Relaxed structures: P42/mnm TiO2(100) on I41/a NbO2(100)

6 cells of TiO2(100) on 1 of NbO2(100), with [001] along [001]; the film is strained by +1.2% and −0.6% in the plane and −0.4% along its normal. The learned potential PET-MAD placed the film on the substrate, for up to three pairs of terminations. DFT then relaxed up to 6 Å on each side of the interface, with the rest of the substrate held and the rest of the film rigid, and the same atoms of each slab alone.

The interface (64 Nb, 224 O and 48 Ti atoms), relaxed in r2SCAN+rVV10:
336
Lattice="5.9858 0 0 0 13.6852 0 0 0 60.48" pbc="T T F"
O 5.246 5.159 7.547
O 5.226 12.002 7.547
O 2.233 5.157 7.582
O 2.253 11.996 7.583
O 0.7 0.311 8.606
O 0.696 3.177 8.637
O 3.791 7.154 8.607
O 3.791 10.02 8.638
O 3.783 0.438 8.704
O 3.759 3.042 8.736
Nb 3.761 5 8.706
O 0.705 7.281 8.705
O 0.723 9.885 8.739
Nb 0.722 11.843 8.705
Nb 0.733 5.329 8.766
Nb 3.751 12.172 8.767
Nb 2.052 1.737 9.044
Nb 2.44 8.581 9.04
Nb 5.388 1.738 9.217
Nb 5.089 8.579 9.222
O 5.229 5.137 10.167
O 2.248 5.172 10.181
O 2.238 12.019 10.181
O 5.244 11.978 10.167
O 2.506 1.6 10.839
O 1.983 8.455 10.837
O 5.174 1.679 11.026
O 5.3 8.516 11.031
O 0.76 3.716 12.213
Nb 2.452 5.073 12.227
O 3.723 10.561 12.211
Nb 2.036 11.924 12.227
Nb 0.946 1.758 12.255
O 3.784 3.545 12.256
O 0.725 6.392 12.264
O 3.836 6.625 12.266
Nb 3.54 8.605 12.253
O 0.708 10.391 12.257
O 3.765 13.233 12.265
O 0.636 13.468 12.266
Nb 3.626 1.474 12.442
Nb 5.11 5.058 12.439
Nb 0.864 8.317 12.439
Nb 5.362 11.897 12.439
O 5.222 1.717 13.668
O 5.253 8.56 13.668
O 2.31 1.705 13.856
O 2.179 8.548 13.856
O 2.179 5.137 14.193
O 2.31 11.98 14.193
O 5.253 5.126 14.381
O 5.222 11.968 14.381
Nb 5.391 1.716 15.587
Nb 5.084 8.559 15.587
O 0.683 0.169 15.73
O 3.756 0.357 15.741
O 3.749 3.09 15.739
O 0.698 3.247 15.734
Nb 3.562 5.001 15.736
Nb 0.902 5.28 15.741
O 3.807 7.011 15.73
O 0.733 7.2 15.741
O 0.74 9.933 15.739
O 3.792 10.089 15.734
Nb 0.927 11.843 15.736
Nb 3.587 12.123 15.741
Nb 2.066 1.711 15.866
Nb 2.424 8.554 15.866
O 5.246 5.128 17.114
O 5.229 11.971 17.114
O 2.194 5.133 17.271
O 2.295 11.976 17.271
O 5.187 1.71 17.62
O 5.288 8.552 17.62
O 2.253 1.714 17.777
O 2.236 8.557 17.777
Nb 5.059 5.131 19.025
Nb 5.416 11.974 19.025
Nb 3.895 1.562 19.151
Nb 0.569 1.842 19.156
O 3.69 3.596 19.158
O 0.756 3.753 19.153
O 0.763 6.486 19.15
O 3.676 6.674 19.162
Nb 0.595 8.405 19.151
Nb 3.92 8.685 19.156
O 0.799 10.439 19.158
O 3.733 10.595 19.153
O 3.726 13.328 19.15
O 0.814 13.516 19.162
Nb 2.398 5.126 19.305
Nb 2.091 11.969 19.305
O 2.26 1.717 20.51
O 2.229 8.56 20.51
O 5.172 1.705 20.698
O 5.303 8.548 20.698
O 5.303 5.137 21.036
O 5.172 11.98 21.036
O 2.229 5.126 21.224
O 2.26 11.968 21.224
Nb 2.091 1.716 22.429
Nb 2.398 8.559 22.429
O 0.814 0.169 22.572
O 3.726 0.357 22.584
O 3.733 3.09 22.581
O 0.799 3.247 22.577
Nb 3.92 5.001 22.578
Nb 0.595 5.28 22.583
O 3.676 7.011 22.572
O 0.763 7.2 22.584
O 0.756 9.933 22.581
O 3.69 10.089 22.577
Nb 0.569 11.843 22.578
Nb 3.895 12.123 22.583
Nb 5.416 1.711 22.709
Nb 5.059 8.554 22.709
O 2.236 5.128 23.957
O 2.253 11.971 23.957
O 5.288 5.133 24.114
O 5.187 11.976 24.114
O 2.295 1.71 24.463
O 2.194 8.552 24.463
O 5.229 1.714 24.62
O 5.246 8.557 24.62
Nb 2.424 5.131 25.868
Nb 2.066 11.974 25.868
Nb 3.587 1.562 25.993
Nb 0.927 1.842 25.998
O 3.792 3.596 26
O 0.74 3.753 25.995
O 0.733 6.486 25.993
O 3.807 6.674 26.004
Nb 0.902 8.405 25.993
Nb 3.562 8.685 25.998
O 0.698 10.439 26
O 3.749 10.595 25.995
O 3.756 13.328 25.993
O 0.683 13.516 26.004
Nb 5.084 5.126 26.147
Nb 5.391 11.969 26.147
O 5.222 1.717 27.353
O 5.253 8.56 27.353
O 2.31 1.705 27.541
O 2.179 8.548 27.541
O 2.179 5.137 27.879
O 2.31 11.98 27.879
O 5.253 5.126 28.067
O 5.222 11.968 28.067
Nb 5.358 1.716 29.283
Nb 5.146 8.561 29.284
O 0.67 0.174 29.425
O 3.756 0.354 29.448
O 3.736 3.073 29.398
O 0.692 3.243 29.422
Nb 3.579 5.001 29.408
Nb 0.897 5.26 29.437
O 3.841 7.021 29.424
O 3.859 10.097 29.432
Nb 0.891 11.853 29.405
Nb 2.048 1.71 29.47
Nb 2.491 8.567 29.5
O 0.778 9.902 29.51
Nb 3.569 12.105 29.451
O 0.783 7.217 29.569
O 5.186 5.093 30.783
O 5.226 11.956 30.826
O 2.237 5.085 30.936
O 2.208 11.975 30.947
O 2.282 1.73 31.418
O 5.289 1.767 31.376
O 2.566 8.643 31.533
O 5.249 8.594 31.566
Nb 0.936 8.365 32.538
O 0.774 6.424 32.635
O 0.642 13.544 32.646
O 3.686 3.612 32.704
Nb 5.117 5.105 32.724
O 3.611 13.395 32.671
Nb 3.958 1.589 32.756
O 0.716 3.749 32.79
Nb 5.295 12.013 32.762
Nb 0.945 1.835 32.91
Nb 2.435 5.152 32.933
O 3.815 6.637 32.915
O 0.672 10.444 32.897
Nb 1.985 12.012 32.94
O 3.638 10.684 32.96
Nb 4.022 8.767 33.249
O 5.343 1.752 34.042
O 2.399 1.777 34.055
O 5.725 8.193 34.108
O 2.361 8.282 34.05
O 4.93 4.744 34.799
O 1.968 4.809 34.834
O 1.924 12.723 34.795
O 4.947 12.664 34.753
O 4.213 9.588 35.212
O 1.264 9.899 35.582
Ti 0.182 4.073 36.013
Ti 2.606 8.855 36.012
Ti 3.195 4.023 36.068
Ti 5.732 8.744 36.052
Ti 0.275 12.857 36.118
Ti 3.317 12.882 36.127
O 1.715 3.025 36.641
O 4.726 3.04 36.678
O 1.42 7.572 36.732
O 4.531 7.522 36.797
O 0.194 0.735 37.099
O 3.225 0.756 37.088
O 4.732 12.098 37.084
O 1.769 12.152 37.099
O 0.126 5.298 37.319
O 3.109 5.298 37.323
O 5.923 9.822 37.606
O 3.074 9.861 37.568
Ti 1.654 1.625 38.22
Ti 4.653 1.64 38.231
Ti 4.595 6.319 38.246
Ti 1.595 6.302 38.257
Ti 1.505 10.728 38.363
Ti 4.5 10.801 38.502
O 0.174 2.53 39.021
O 3.148 2.537 39.013
O 0.104 7.129 39.146
O 3.082 7.149 39.12
O 3.029 11.646 39.32
O 0.11 11.655 39.292
O 1.624 0.291 39.575
O 4.614 0.278 39.57
O 1.609 4.831 39.63
O 4.602 4.811 39.639
O 1.595 9.373 39.707
O 4.586 9.396 39.764
Ti 0.109 3.959 40.581
Ti 3.102 3.959 40.581
Ti 0.109 8.521 40.581
Ti 3.102 8.521 40.581
Ti 0.109 13.083 40.581
Ti 3.102 13.083 40.581
O 1.604 3.088 41.492
O 4.597 3.088 41.492
O 1.604 7.65 41.492
O 4.597 7.65 41.492
O 1.604 12.212 41.492
O 4.597 12.212 41.492
O 0.107 0.81 41.952
O 3.1 0.81 41.952
O 0.107 5.372 41.952
O 3.1 5.372 41.952
O 0.107 9.934 41.952
O 3.1 9.934 41.952
Ti 1.605 1.678 42.865
Ti 4.598 1.678 42.865
Ti 1.605 6.24 42.865
Ti 4.598 6.24 42.865
Ti 1.605 10.802 42.865
Ti 4.598 10.802 42.865
O 0.109 2.548 43.778
O 3.102 2.548 43.778
O 0.109 7.109 43.778
O 3.102 7.109 43.778
O 0.109 11.671 43.778
O 3.102 11.671 43.778
O 1.606 0.264 44.237
O 4.599 0.264 44.237
O 1.606 4.826 44.237
O 4.599 4.826 44.237
O 1.606 9.388 44.237
O 4.599 9.388 44.237
Ti 0.109 3.959 45.152
Ti 3.102 3.959 45.152
Ti 0.109 8.521 45.152
Ti 3.102 8.521 45.152
Ti 0.109 13.083 45.152
Ti 3.102 13.083 45.152
O 1.604 3.088 46.063
O 4.597 3.088 46.063
O 1.604 7.65 46.063
O 4.597 7.65 46.063
O 1.604 12.212 46.063
O 4.597 12.212 46.063
O 0.107 0.81 46.522
O 3.1 0.81 46.522
O 0.107 5.372 46.522
O 3.1 5.372 46.522
O 0.107 9.934 46.522
O 3.1 9.934 46.522
Ti 1.605 1.678 47.436
Ti 4.598 1.678 47.436
Ti 1.605 6.24 47.436
Ti 4.598 6.24 47.436
Ti 1.605 10.802 47.436
Ti 4.598 10.802 47.436
O 0.11 2.505 48.345
O 3.103 2.505 48.345
O 0.11 7.067 48.345
O 3.103 7.067 48.345
O 0.11 11.629 48.345
O 3.103 11.629 48.345
O 1.605 0.233 48.84
O 4.598 0.233 48.84
O 1.605 4.795 48.84
O 4.598 4.795 48.84
O 1.605 9.357 48.84
O 4.598 9.357 48.84
Ti 0.1 3.996 49.736
Ti 3.092 3.996 49.736
Ti 0.1 8.558 49.736
Ti 3.092 8.558 49.736
Ti 0.1 13.12 49.736
Ti 3.092 13.12 49.736
O 1.606 2.967 50.614
O 4.599 2.967 50.614
O 1.606 7.529 50.614
O 4.599 7.529 50.614
O 1.606 12.091 50.614
O 4.599 12.091 50.614
O 0.113 0.575 51.187
O 3.106 0.575 51.187
O 0.113 5.136 51.187
O 3.106 5.136 51.187
O 0.113 9.698 51.187
O 3.106 9.698 51.187
Ti 1.602 1.771 51.982
Ti 4.595 1.771 51.982
Ti 1.602 6.333 51.982
Ti 4.595 6.333 51.982
Ti 1.602 10.895 51.982
Ti 4.595 10.895 51.982
O 0.106 2.264 52.941
O 3.099 2.264 52.941
O 0.106 6.826 52.941
O 3.099 6.826 52.941
O 0.106 11.387 52.941
O 3.099 11.387 52.941

The strained slab of P42/mnm TiO2(100) alone (96 O and 48 Ti atoms), relaxed in r2SCAN+rVV10:
144
Lattice="5.9858 0 0 0 13.6852 0 0 0 32" pbc="T T F"
O 1.615 0.006 7.069
O 4.608 0.006 7.069
O 1.615 4.567 7.069
O 4.608 4.567 7.069
O 1.615 9.129 7.069
O 4.608 9.129 7.069
Ti 0.119 4.069 8.025
Ti 3.112 4.069 8.025
Ti 0.119 8.63 8.025
Ti 3.112 8.63 8.025
Ti 0.119 13.192 8.025
Ti 3.112 13.192 8.025
O 1.616 2.885 8.829
O 4.609 2.885 8.829
O 1.616 7.447 8.829
O 4.609 7.447 8.829
O 1.616 12.009 8.829
O 4.609 12.009 8.829
O 0.119 0.704 9.401
O 3.112 0.704 9.401
O 0.119 5.265 9.401
O 3.112 5.265 9.401
O 0.119 9.827 9.401
O 3.112 9.827 9.401
Ti 1.615 1.729 10.272
Ti 4.608 1.729 10.272
Ti 1.615 6.29 10.272
Ti 4.608 6.29 10.272
Ti 1.615 10.852 10.272
Ti 4.608 10.852 10.272
O 0.119 2.542 11.168
O 3.112 2.542 11.168
O 0.119 7.104 11.168
O 3.112 7.104 11.168
O 0.119 11.665 11.168
O 3.112 11.665 11.168
O 1.615 0.257 11.669
O 4.608 0.257 11.669
O 1.615 4.818 11.669
O 4.608 4.818 11.669
O 1.615 9.38 11.669
O 4.608 9.38 11.669
Ti 0.12 3.977 12.573
Ti 3.113 3.977 12.573
Ti 0.12 8.539 12.573
Ti 3.113 8.539 12.573
Ti 0.12 13.101 12.573
Ti 3.113 13.101 12.573
O 1.615 3.107 13.484
O 4.608 3.107 13.484
O 1.615 7.668 13.484
O 4.608 7.668 13.484
O 1.615 12.23 13.484
O 4.608 12.23 13.484
O 0.118 0.828 13.943
O 3.111 0.828 13.943
O 0.118 5.39 13.943
O 3.111 5.39 13.943
O 0.118 9.952 13.943
O 3.111 9.952 13.943
Ti 1.616 1.696 14.857
Ti 4.609 1.696 14.857
Ti 1.616 6.258 14.857
Ti 4.609 6.258 14.857
Ti 1.616 10.82 14.857
Ti 4.609 10.82 14.857
O 0.12 2.566 15.77
O 3.113 2.566 15.77
O 0.12 7.128 15.77
O 3.113 7.128 15.77
O 0.12 11.689 15.77
O 3.113 11.689 15.77
O 1.617 0.282 16.229
O 4.61 0.282 16.229
O 1.617 4.844 16.229
O 4.61 4.844 16.229
O 1.617 9.406 16.229
O 4.61 9.406 16.229
Ti 0.12 3.977 17.143
Ti 3.113 3.977 17.143
Ti 0.12 8.539 17.143
Ti 3.113 8.539 17.143
Ti 0.12 13.101 17.143
Ti 3.113 13.101 17.143
O 1.615 3.107 18.055
O 4.608 3.107 18.055
O 1.615 7.668 18.055
O 4.608 7.668 18.055
O 1.615 12.23 18.055
O 4.608 12.23 18.055
O 0.118 0.828 18.514
O 3.111 0.828 18.514
O 0.118 5.39 18.514
O 3.111 5.39 18.514
O 0.118 9.952 18.514
O 3.111 9.952 18.514
Ti 1.616 1.696 19.428
Ti 4.609 1.696 19.428
Ti 1.616 6.258 19.428
Ti 4.609 6.258 19.428
Ti 1.616 10.82 19.428
Ti 4.609 10.82 19.428
O 0.121 2.524 20.337
O 3.113 2.524 20.337
O 0.121 7.085 20.337
O 3.113 7.085 20.337
O 0.121 11.647 20.337
O 3.113 11.647 20.337
O 1.616 0.251 20.832
O 4.609 0.251 20.832
O 1.616 4.813 20.832
O 4.609 4.813 20.832
O 1.616 9.375 20.832
O 4.609 9.375 20.832
Ti 0.11 4.015 21.728
Ti 3.103 4.015 21.728
Ti 0.11 8.576 21.728
Ti 3.103 8.576 21.728
Ti 0.11 13.138 21.728
Ti 3.103 13.138 21.728
O 1.617 2.985 22.606
O 4.609 2.985 22.606
O 1.617 7.547 22.606
O 4.609 7.547 22.606
O 1.617 12.109 22.606
O 4.609 12.109 22.606
O 0.124 0.593 23.178
O 3.117 0.593 23.178
O 0.124 5.154 23.178
O 3.117 5.154 23.178
O 0.124 9.716 23.178
O 3.117 9.716 23.178
Ti 1.613 1.789 23.974
Ti 4.606 1.789 23.974
Ti 1.613 6.351 23.974
Ti 4.606 6.351 23.974
Ti 1.613 10.913 23.974
Ti 4.606 10.913 23.974
O 0.117 2.282 24.932
O 3.11 2.282 24.932
O 0.117 6.844 24.932
O 3.11 6.844 24.932
O 0.117 11.406 24.932
O 3.11 11.406 24.932
